Relaxed structures: NiIn2Te4

In NiIn2Te4, one Te atom in 20 was replaced by Sb or I. All runs used one cell of 35 atoms, in which the atoms and the lattice relaxed.

Sb substituting for Te in NiIn2Te4 (I-4), 1 in 20, relaxed in r2SCAN (doubtful: the cells may be in different spin or electronic states, so their differences needn't come from the stated change):
35
Lattice="2.9466 9.0844 -6.0953 8.958 -3.0398 -6.0533 -3.0554 -9.0974 -6.1707" pbc="T T T"
Te 7.685 -4.54 -16.755
In 5.922 -2.911 -15.215
Te 4.419 -4.882 -13.806
Te 7.42 -7.288 -13.735
Sb 7.353 -0.94 -13.703
In 2.888 -3.062 -12.271
In 8.859 -2.936 -12.28
Ni -0.061 -0.009 -12.265
Ni 5.86 -6.109 -12.201
Ni 5.801 0.174 -12.164
In 8.922 3.077 -12.164
Te 4.794 -1.593 -10.753
Te 7.104 -4.569 -10.702
Te 1.057 -4.525 -10.691
Te 4.714 -7.685 -10.637
Te 1.054 1.485 -10.606
Te 7.17 1.503 -10.595
In 2.896 -6.065 -9.194
In 2.983 -0.041 -9.205
In 9.007 -0.057 -9.096
Te 1.327 -7.921 -7.749
Te 4.45 -4.245 -7.679
Te 1.436 -1.831 -7.665
Te 4.44 7.845 -7.678
Te 7.448 -1.895 -7.625
Te 4.48 1.798 -7.649
Te 1.408 4.204 -7.617
In -0.09 -6.091 -6.097
Ni 2.913 -3.084 -6.115
In 5.949 -0.048 -6.087
Ni 2.976 3.016 -6.097
Te 4.101 -1.564 -4.567
Te 1.825 1.426 -4.586
Te 1.788 -4.65 -4.546
In -0.046 -3.059 -3.115

Sb substituting for Te in NiIn2Te4 (I-4), 1 in 20, relaxed in PBEsol (doubtful: the cells may be in different spin or electronic states, so their differences needn't come from the stated change):
35
Lattice="2.9628 8.8107 -5.8957 8.9615 -2.9481 -5.8772 -3.0658 -8.843 -5.995" pbc="T T T"
Te 7.744 -4.48 -16.205
In 5.938 -2.848 -14.714
Te 7.471 -7.018 -13.374
Te 4.367 -4.851 -13.423
Sb 7.444 -0.794 -13.382
In 8.86 -2.847 -11.95
In 2.9 -2.976 -11.895
Ni -0.074 -0.03 -11.894
Ni 5.884 -5.95 -11.837
Ni 5.818 0.151 -11.809
In 8.93 2.984 -11.784
Te 7.055 -4.381 -10.355
Te 4.843 -1.587 -10.377
Te 4.759 -7.512 -10.285
Te 0.999 -4.363 -10.347
Te 4.801 4.257 -10.263
Te 1.006 1.45 -10.247
Te 7.115 1.49 -10.232
In 2.889 -5.889 -8.91
In 2.99 -0.043 -8.881
In 9.011 -0.072 -8.812
Te 1.284 -7.792 -7.573
Te 4.496 -4.035 -7.505
Te 1.377 -1.888 -7.483
Te 7.39 -1.939 -7.452
Te 4.546 1.84 -7.443
Te 1.36 3.993 -7.418
In -0.078 -5.934 -5.912
Ni 2.921 -3.003 -5.936
In 5.955 -0.062 -5.9
Ni 2.972 2.924 -5.908
Te 4.054 -1.489 -4.384
Te 1.866 1.319 -4.423
In -0.044 -2.955 -3.01
Te 1.55 -1.098 -1.58

I substituting for Te in NiIn2Te4 (I-4), 1 in 20, spin-polarized, relaxed in r2SCAN (doubtful: the cells may be in different spin or electronic states, so their differences needn't come from the stated change):
35
Lattice="3.0836 9.0841 -6.203 9.2747 -3.0947 -6.2919 -3.033 -9.1478 -6.2726" pbc="T T T"
In 6.095 -3.319 -15.851
Te 7.86 -7.391 -14.217
I 7.791 -1.562 -14.089
Te 4.709 -4.919 -14.024
In 9.312 2.93 -12.556
Ni 6.263 -6.321 -12.522
In 3.131 -3.084 -12.515
Ni 6.244 -0.032 -12.493
Te 1.303 -4.616 -10.996
Te 7.452 -4.643 -10.966
Te 11.12 4.478 -10.99
Te 4.888 -7.706 -10.861
Te 4.919 -1.562 -10.938
Te 1.36 1.495 -10.856
Te 7.453 1.569 -10.922
In 3.05 -6.145 -9.401
In 3.173 -0.024 -9.338
In 9.181 -0.002 -9.347
Te 4.675 -4.386 -7.924
Te 7.562 -1.821 -7.934
Te 4.776 1.796 -7.91
Te 1.525 -7.89 -7.796
Te 1.636 -1.87 -7.838
Te 1.57 4.214 -7.794
Te 4.579 7.851 -7.761
Ni 9.229 -2.924 -6.339
In 6.179 -0.016 -6.257
Ni 3.126 2.855 -6.272
In 0.04 -6.053 -6.245
Ni 3.286 -3.043 -6.236
In 0.213 -0.241 -6.072
Te 1.835 -4.513 -4.698
Te 4.35 -1.393 -4.574
Te 1.745 1.542 -4.563
In 0.007 -3.054 -3.116

I substituting for Te in NiIn2Te4 (I-4), 1 in 20, spin-polarized, relaxed in PBEsol (doubtful: the cells may be in different spin or electronic states, so their differences needn't come from the stated change):
35
Lattice="2.9587 9.03 -6.0271 8.893 -3.0251 -6.0417 -2.9038 -9.0171 -5.9798" pbc="T T T"
Te 7.892 -4.602 -16.507
In 5.844 -3.171 -15.24
Te 7.514 -7.122 -13.598
Te 4.421 -4.907 -13.546
I 7.463 -1.341 -13.543
In 8.906 2.957 -12.075
Ni 5.984 -6.018 -12.017
In 3.022 -2.978 -12.026
Ni 5.94 -0.027 -12.023
Te 1.166 -4.425 -10.452
Te 1.143 1.596 -10.504
Te 6.997 1.581 -10.505
Te 4.916 -7.577 -10.45
Te 7.022 -4.447 -10.439
Te 4.862 -1.554 -10.428
In 8.854 0.024 -9.052
In 3.032 -6.013 -9.032
In 2.983 0.031 -9.04
Te 1.478 -1.898 -7.603
Te 7.34 -1.873 -7.596
Te 4.514 1.904 -7.587
Te 1.452 4.124 -7.598
Te 1.493 -7.865 -7.536
Te 4.536 -4.136 -7.543
Ni 8.871 -3.019 -6.057
In 0.053 -5.979 -6.016
Ni 3.016 -2.966 -5.999
In 5.944 0.025 -6.038
Ni 2.988 3.026 -6.027
In 0.171 -0.161 -5.846
Te 1.911 -4.528 -4.454
Te 4.046 -1.356 -4.441
Te 1.901 1.528 -4.421
In 0.019 -3.01 -2.993
Te 1.54 -1.104 -1.558

I substituting for Te in NiIn2Te4 (I-4), 1 in 20, spin-polarized, relaxed in HSE06 (doubtful: the cells may be in different spin or electronic states, so their differences needn't come from the stated change):
35
Lattice="3.0736 9.1274 -6.2352 9.3216 -3.1233 -6.3067 -3.0287 -9.1765 -6.2859" pbc="T T T"
In 6.11 -3.305 -15.938
Te 4.724 -4.876 -14.087
I 7.831 -1.591 -14.135
Ni 6.319 -6.335 -12.583
In 3.138 -3.093 -12.552
In 9.341 2.945 -12.628
Ni 6.247 -0.013 -12.51
Te 7.54 -4.656 -10.965
Te 1.371 -4.619 -10.981
Te 11.112 4.458 -11.008
Te 4.897 -7.73 -10.888
Te 4.883 -1.575 -10.939
Te 1.398 1.536 -10.891
Te 7.517 1.606 -10.928
In 3.132 -6.128 -9.384
In 3.148 -0.015 -9.351
In 9.214 -0.024 -9.39
Te -1.382 -4.362 -7.982
Te 7.574 -1.809 -7.979
Te 4.826 1.747 -7.95
Te 4.744 -4.418 -7.91
Te 1.556 -1.825 -7.94
Te 1.545 -7.871 -7.83
Te 1.553 4.244 -7.812
Te 4.588 7.822 -7.82
Ni 9.276 -2.967 -6.36
Ni 3.22 -3.002 -6.32
Ni 3.161 2.862 -6.28
In 0.08 -6.056 -6.236
In 6.198 -0.041 -6.249
In 0.228 -0.261 -6.112
Te 1.833 -4.555 -4.688
Te 4.398 -1.431 -4.612
Te 1.711 1.518 -4.557
In 0.014 -3.123 -3.139
